Relaxed structures from a DFT study of gaseous InHMe; name: hydrido(methyl)indium

They can include metastable forms and fragments. An ion may have rearranged or come apart. Learned potentials proposed many of the starting structures.

The neutral form of InHMe (1 C, 4 H and 1 In atoms, doublet), relaxed in ωB97X-D3(BJ):
6
pbc="F F F"
In -0.344 0.103 1.473
H -0.869 -1.474 2.053
C 0.232 0.329 -0.612
H -0.614 0.045 -1.243
H 1.062 -0.351 -0.823
H 0.533 1.349 -0.848

The cation of InHMe (1 C, 4 H and 1 In atoms, charge +1, singlet), relaxed in ωB97X-D3(BJ):
6
pbc="F F F"
In -0.391 -0.432 1.143
H -0.897 -0.992 2.625
C 0.241 0.266 -0.705
H -0.562 0.126 -1.43
H 1.124 -0.295 -1.014
H 0.484 1.326 -0.619

The anion of InHMe (1 C, 4 H and 1 In atoms, charge -1, singlet), relaxed in ωB97X-D3(BJ):
6
pbc="F F F"
In -0.224 0.637 1.592
H -0.74 -1.144 1.978
C 0.191 0.196 -0.612
H -0.715 -0.196 -1.094
H 0.966 -0.578 -0.701
H 0.521 1.084 -1.163
